Relaxed structures: P63/mmc Ti3Al(10-10) on P63mc MgTe(10-10)

5 cells of Ti3Al(10-10) on 4 of MgTe(10-10), with [1-213] along [0001]; the film is strained by +1.7% and +0.4% in the plane and −0.5% along its normal. The learned potential PET-MAD placed the film on the substrate, for up to three pairs of terminations. DFT then relaxed up to 6 Å on each side of the interface, with the rest of the substrate held and the rest of the film rigid, and the same atoms of each slab alone.

The strained slab of P63/mmc Ti3Al(10-10) alone (30 Al and 90 Ti atoms), relaxed in r2SCAN+rVV10:
120
Lattice="0 7.4361 0 -18.2175 0 0 0 0 25.92" pbc="T T F"
Ti -8.704 0.486 6.504
Ti -14.05 1.349 6.505
Ti -1.417 1.974 6.505
Ti -6.763 2.836 6.506
Ti -12.348 3.461 6.505
Ti -17.694 4.324 6.505
Ti -5.061 4.948 6.504
Ti -10.407 5.811 6.506
Ti -15.991 6.436 6.504
Ti -3.12 7.298 6.505
Al -5.912 0.174 7.128
Al -16.842 1.662 7.128
Al -9.556 3.149 7.128
Al -2.268 4.636 7.128
Al -13.199 6.123 7.128
Ti -11.377 0.918 7.284
Ti -4.09 2.406 7.283
Ti -15.021 3.893 7.283
Ti -7.734 5.38 7.284
Ti -0.447 6.867 7.283
Ti -15.022 0.174 8.776
Ti -7.735 1.661 8.776
Ti -0.448 3.149 8.776
Ti -11.378 4.636 8.776
Ti -4.091 6.123 8.776
Al -2.269 0.918 8.871
Al -13.199 2.405 8.871
Al -5.912 3.892 8.871
Al -16.843 5.38 8.871
Al -9.556 6.867 8.871
Ti -17.781 0.518 9.641
Ti -4.975 1.318 9.64
Ti -10.494 2.005 9.641
Ti -15.905 2.805 9.64
Ti -3.207 3.492 9.641
Ti -8.618 4.292 9.64
Ti -14.137 4.979 9.641
Ti -1.331 5.78 9.64
Ti -6.85 6.466 9.641
Ti -12.262 7.267 9.64
Ti -8.665 0.52 11.336
Ti -14.091 1.315 11.335
Ti -1.378 2.007 11.336
Ti -6.804 2.802 11.335
Ti -12.308 3.494 11.336
Ti -17.735 4.29 11.335
Ti -5.021 4.981 11.336
Ti -10.447 5.777 11.335
Ti -15.952 6.469 11.336
Ti -3.161 7.264 11.335
Al -11.379 0.917 12.136
Al -4.092 2.404 12.136
Al -15.023 3.892 12.136
Al -7.736 5.379 12.136
Al -0.449 6.866 12.136
Ti -5.914 0.173 12.162
Ti -16.845 1.661 12.162
Ti -9.558 3.148 12.162
Ti -2.271 4.635 12.162
Ti -13.201 6.122 12.162
Al -15.02 0.173 13.787
Ti -2.268 0.918 13.76
Al -7.733 1.66 13.787
Ti -13.199 2.406 13.76
Al -0.446 3.147 13.787
Ti -5.912 3.893 13.76
Al -11.377 4.634 13.787
Ti -16.842 5.38 13.76
Al -4.09 6.122 13.787
Ti -9.555 6.867 13.76
Ti -17.738 0.57 14.588
Ti -5.023 1.261 14.584
Ti -10.451 2.058 14.588
Ti -15.953 2.748 14.584
Ti -3.164 3.545 14.588
Ti -8.666 4.235 14.584
Ti -14.095 5.032 14.588
Ti -1.379 5.723 14.584
Ti -6.808 6.519 14.588
Ti -12.31 7.21 14.584
Ti -8.626 0.57 16.286
Ti -14.124 1.272 16.288
Ti -1.339 2.058 16.286
Ti -6.837 2.76 16.288
Ti -12.269 3.545 16.286
Ti -17.767 4.247 16.288
Ti -4.982 5.032 16.286
Ti -10.48 5.734 16.288
Ti -15.913 6.519 16.286
Ti -3.193 7.221 16.288
Al -5.912 0.179 17.035
Al -16.842 1.666 17.035
Al -9.555 3.153 17.035
Al -2.268 4.641 17.035
Al -13.198 6.128 17.035
Ti -11.375 0.921 17.124
Ti -4.088 2.408 17.124
Ti -15.018 3.895 17.124
Ti -7.731 5.382 17.124
Ti -0.444 6.87 17.124
Ti -15.018 0.177 18.654
Ti -7.731 1.664 18.654
Ti -0.444 3.151 18.654
Ti -11.374 4.639 18.654
Ti -4.087 6.126 18.654
Al -2.265 0.921 18.773
Al -13.196 2.408 18.773
Al -5.909 3.896 18.773
Al -16.839 5.383 18.773
Al -9.552 6.87 18.773
Ti -17.706 0.606 19.407
Ti -5.045 1.237 19.405
Ti -10.419 2.094 19.407
Ti -15.976 2.724 19.405
Ti -3.132 3.581 19.407
Ti -8.689 4.212 19.405
Ti -14.063 5.068 19.407
Ti -1.402 5.699 19.405
Ti -6.776 6.555 19.407
Ti -12.332 7.186 19.405

The interface (30 Al, 40 Mg, 40 Te and 90 Ti atoms), relaxed in r2SCAN+rVV10:
200
Lattice="0 7.4361 0 -18.2175 0 0 0 0 46.08" pbc="T T F"
Te -13.665 4.424 6.823
Te -9.111 4.424 6.823
Te -4.556 4.424 6.823
Te -0.002 4.424 6.823
Mg -13.662 6.939 7.683
Mg -9.107 6.939 7.683
Mg -4.553 6.939 7.683
Mg 0.001 6.939 7.683
Mg -15.941 3.749 8.246
Mg -11.387 3.749 8.246
Mg -6.832 3.749 8.246
Mg -2.278 3.749 8.246
Te -15.938 0.881 8.381
Te -11.383 0.881 8.381
Te -6.829 0.881 8.381
Te -2.275 0.881 8.381
Te -15.94 4.636 10.95
Te -11.386 4.636 10.95
Te -6.832 4.636 10.95
Te -2.277 4.636 10.95
Mg -15.942 7.42 11.042
Mg -11.387 7.42 11.042
Mg -6.833 7.42 11.042
Mg -2.279 7.42 11.042
Te -13.663 0.947 12.296
Te -9.109 0.947 12.296
Te -4.554 0.947 12.296
Te 0 0.947 12.296
Mg -13.663 3.738 12.296
Mg -9.109 3.738 12.296
Mg -4.554 3.738 12.296
Mg 0 3.738 12.296
Mg -13.663 0.02 14.925
Mg -9.109 0.02 14.925
Mg -4.554 0.02 14.925
Mg 0 0.02 14.925
Te -13.663 4.665 14.925
Te -9.109 4.665 14.925
Te -4.554 4.665 14.925
Te 0 4.665 14.925
Te -15.94 0.947 16.24
Te -11.386 0.947 16.24
Te -6.832 0.947 16.24
Te -2.277 0.947 16.24
Mg -15.94 3.738 16.24
Mg -11.386 3.738 16.24
Mg -6.832 3.738 16.24
Mg -2.277 3.738 16.24
Mg -15.94 0.02 18.869
Mg -11.386 0.02 18.869
Mg -6.832 0.02 18.869
Mg -2.277 0.02 18.869
Te -15.94 4.665 18.869
Te -11.386 4.665 18.869
Te -6.832 4.665 18.869
Te -2.277 4.665 18.869
Te -4.562 1.012 20.097
Mg -13.669 3.595 20.085
Mg -9.115 3.721 20.141
Mg -4.558 3.771 20.122
Te -13.674 0.793 20.238
Te -18.207 0.968 20.156
Mg -18.206 3.77 20.265
Te -9.127 0.939 20.364
Te -4.51 4.911 22.611
Te -13.228 4.227 22.692
Te -9.185 4.875 22.713
Mg -13.9 6.915 22.712
Mg -4.535 0.201 22.753
Mg -0.02 7.417 22.752
Te -17.961 4.674 22.989
Mg -9.035 0.205 23.161
Te -2.22 1.317 23.785
Te -15.946 0.984 24.039
Te -6.601 1.621 24.039
Mg -6.885 4.992 24.243
Mg -10.627 3.023 24.265
Mg -15.395 3.913 24.316
Te -11.817 0.218 24.41
Mg -2.363 4.353 24.36
Ti -10.028 5.915 25.907
Ti -13.787 1.709 26.045
Ti -17.713 4.644 26.004
Al -8.408 0.818 26.119
Ti -2.864 0.024 26.165
Al -1.065 2.416 26.243
Al -4.673 5.262 26.208
Al -15.558 6.716 26.191
Al -12.11 3.985 26.323
Ti -6.441 3.052 26.404
Ti -5.65 0.366 26.779
Ti -16.559 2.093 26.789
Ti -11.035 1.396 26.886
Ti -3.809 2.713 27.026
Ti -9.264 3.485 27.023
Ti -7.425 5.675 27.043
Ti -12.825 6.556 26.96
Ti -0.188 7.231 27.022
Ti -14.798 4.242 27.071
Ti -2.01 4.941 27.095
Ti -14.768 0.533 28.545
Ti -1.966 1.32 28.628
Ti -7.508 1.902 28.571
Ti -12.906 2.757 28.643
Ti -0.124 3.52 28.649
Ti -11.095 5.006 28.646
Ti -16.595 5.743 28.638
Ti -3.84 6.473 28.649
Ti -9.318 7.199 28.566
Ti -5.557 4.285 28.685
Al -17.453 0.925 29.403
Ti -4.739 1.649 29.419
Al -10.194 2.382 29.42
Al -13.826 5.391 29.409
Al -6.558 6.847 29.415
Ti -12.03 0.163 29.468
Ti -15.625 3.148 29.493
Al -2.883 3.865 29.461
Ti -8.367 4.598 29.473
Ti -1.051 6.161 29.479
Al -2.898 0.161 31.078
Ti -8.364 0.907 31.051
Al -13.829 1.649 31.078
Ti -1.077 2.394 31.051
Al -6.542 3.136 31.078
Ti -12.007 3.881 31.051
Al -17.472 4.623 31.078
Ti -4.72 5.369 31.051
Al -10.185 6.11 31.078
Ti -15.651 6.856 31.051
Ti -5.616 0.559 31.879
Ti -11.118 1.25 31.875
Ti -16.547 2.046 31.879
Ti -3.831 2.737 31.875
Ti -9.26 3.533 31.879
Ti -14.761 4.224 31.875
Ti -1.973 5.021 31.879
Ti -7.474 5.711 31.875
Ti -12.903 6.508 31.879
Ti -0.188 7.198 31.875
Ti -14.721 0.56 33.571
Ti -2.008 1.252 33.572
Ti -7.434 2.047 33.571
Ti -12.938 2.739 33.572
Ti -0.147 3.534 33.571
Ti -5.651 4.226 33.572
Ti -11.078 5.022 33.571
Ti -16.582 5.714 33.572
Ti -3.791 6.509 33.571
Ti -9.295 7.201 33.572
Al -12.009 0.162 34.371
Ti -17.475 0.906 34.398
Al -4.722 1.649 34.371
Ti -10.188 2.393 34.398
Al -15.653 3.137 34.371
Ti -2.901 3.88 34.398
Al -8.366 4.624 34.371
Ti -13.831 5.367 34.398
Al -1.079 6.111 34.371
Ti -6.544 6.855 34.398
Ti -2.897 0.165 35.999
Al -8.366 0.907 36.008
Ti -13.827 1.652 35.999
Al -1.079 2.395 36.008
Ti -6.54 3.139 35.999
Al -12.009 3.882 36.008
Ti -17.471 4.626 35.999
Al -4.722 5.369 36.008
Ti -10.184 6.114 35.999
Al -15.653 6.856 36.008
Ti -5.637 0.53 36.823
Ti -11.094 1.282 36.83
Ti -16.567 2.017 36.823
Ti -3.807 2.77 36.83
Ti -9.28 3.505 36.823
Ti -14.738 4.257 36.83
Ti -1.993 4.992 36.823
Ti -7.451 5.744 36.83
Ti -12.924 6.479 36.823
Ti -0.164 7.231 36.83
Ti -14.757 0.51 38.464
Ti -1.963 1.306 38.466
Ti -7.47 1.997 38.464
Ti -12.893 2.794 38.466
Ti -0.183 3.484 38.464
Ti -5.606 4.281 38.466
Ti -11.113 4.971 38.464
Ti -16.537 5.768 38.466
Ti -3.826 6.459 38.464
Ti -9.25 7.255 38.466
Ti -12.007 0.166 39.278
Al -17.471 0.909 39.266
Ti -4.72 1.653 39.278
Al -10.184 2.396 39.266
Ti -15.65 3.14 39.278
Al -2.897 3.884 39.266
Ti -8.363 4.628 39.278
Al -13.828 5.371 39.266
Ti -1.076 6.115 39.278
Al -6.541 6.858 39.266

The strained slab of P63/mmc Ti3Al(10-10) alone (30 Al and 90 Ti atoms), relaxed in r2SCAN+rVV10:
120
Lattice="0 7.4361 0 -18.2175 0 0 0 0 26.88" pbc="T T F"
Ti -2.914 0.122 6.859
Al -8.378 0.866 6.892
Ti -13.845 1.61 6.859
Al -1.091 2.353 6.892
Ti -6.558 3.097 6.859
Al -12.022 3.84 6.892
Ti -17.488 4.584 6.859
Al -4.735 5.328 6.892
Ti -10.201 6.072 6.859
Al -15.665 6.815 6.892
Ti -5.65 0.487 7.688
Ti -11.107 1.244 7.689
Ti -16.58 1.974 7.688
Ti -3.82 2.731 7.689
Ti -9.293 3.461 7.688
Ti -14.75 4.218 7.69
Ti -2.006 4.948 7.688
Ti -7.463 5.706 7.689
Ti -12.937 6.436 7.688
Ti -0.176 7.193 7.689
Ti -14.759 0.484 9.357
Ti -1.995 1.25 9.358
Ti -7.472 1.971 9.357
Ti -12.925 2.737 9.358
Ti -0.185 3.458 9.357
Ti -5.638 4.224 9.358
Ti -11.115 4.945 9.357
Ti -16.569 5.711 9.358
Ti -3.828 6.433 9.357
Ti -9.282 7.199 9.358
Al -17.486 0.866 10.125
Al -10.199 2.354 10.125
Al -2.912 3.841 10.125
Al -13.843 5.328 10.125
Al -6.556 6.815 10.125
Ti -12.021 0.122 10.179
Ti -4.734 1.609 10.18
Ti -15.664 3.096 10.179
Ti -8.377 4.584 10.179
Ti -1.09 6.071 10.179
Al -2.91 0.123 11.792
Ti -8.375 0.869 11.765
Al -13.84 1.61 11.792
Ti -1.088 2.356 11.765
Al -6.553 3.098 11.792
Ti -12.019 3.843 11.765
Al -17.484 4.585 11.792
Ti -4.732 5.331 11.765
Al -10.197 6.072 11.792
Ti -15.662 6.818 11.765
Ti -5.628 0.521 12.593
Ti -11.13 1.211 12.589
Ti -16.559 2.008 12.593
Ti -3.843 2.699 12.589
Ti -9.272 3.495 12.593
Ti -14.773 4.186 12.589
Ti -1.985 4.982 12.593
Ti -7.486 5.673 12.589
Ti -12.915 6.47 12.593
Ti -0.199 7.16 12.589
Ti -14.733 0.522 14.285
Ti -2.02 1.214 14.286
Ti -7.446 2.009 14.285
Ti -12.95 2.701 14.286
Ti -0.159 3.496 14.285
Ti -5.663 4.188 14.286
Ti -11.089 4.984 14.285
Ti -16.593 5.675 14.286
Ti -3.802 6.471 14.285
Ti -9.306 7.163 14.286
Al -12.021 0.124 15.085
Ti -17.486 0.868 15.112
Al -4.734 1.611 15.085
Ti -10.2 2.355 15.112
Al -15.665 3.099 15.085
Ti -2.913 3.842 15.112
Al -8.377 4.586 15.085
Ti -13.843 5.329 15.112
Al -1.091 6.073 15.085
Ti -6.556 6.816 15.112
Ti -2.908 0.126 16.713
Al -8.377 0.869 16.722
Ti -13.839 1.614 16.713
Al -1.09 2.356 16.722
Ti -6.552 3.101 16.713
Al -12.021 3.844 16.722
Ti -17.482 4.588 16.713
Al -4.734 5.331 16.722
Ti -10.195 6.075 16.713
Al -15.664 6.818 16.722
Ti -5.648 0.492 17.537
Ti -11.106 1.244 17.544
Ti -16.579 1.979 17.537
Ti -3.819 2.731 17.544
Ti -9.292 3.466 17.537
Ti -14.749 4.219 17.544
Ti -2.005 4.954 17.537
Ti -7.462 5.706 17.544
Ti -12.935 6.441 17.537
Ti -0.175 7.193 17.544
Ti -14.768 0.472 19.178
Ti -1.975 1.268 19.18
Ti -7.481 1.959 19.178
Ti -12.905 2.755 19.18
Ti -0.195 3.446 19.178
Ti -5.618 4.243 19.18
Ti -11.125 4.933 19.178
Ti -16.549 5.73 19.18
Ti -3.838 6.421 19.178
Ti -9.262 7.217 19.18
Ti -12.019 0.128 19.993
Al -17.483 0.871 19.98
Ti -4.731 1.615 19.993
Al -10.196 2.358 19.98
Ti -15.662 3.102 19.993
Al -2.909 3.845 19.98
Ti -8.375 4.589 19.993
Al -13.84 5.333 19.98
Ti -1.088 6.077 19.993
Al -6.553 6.82 19.98
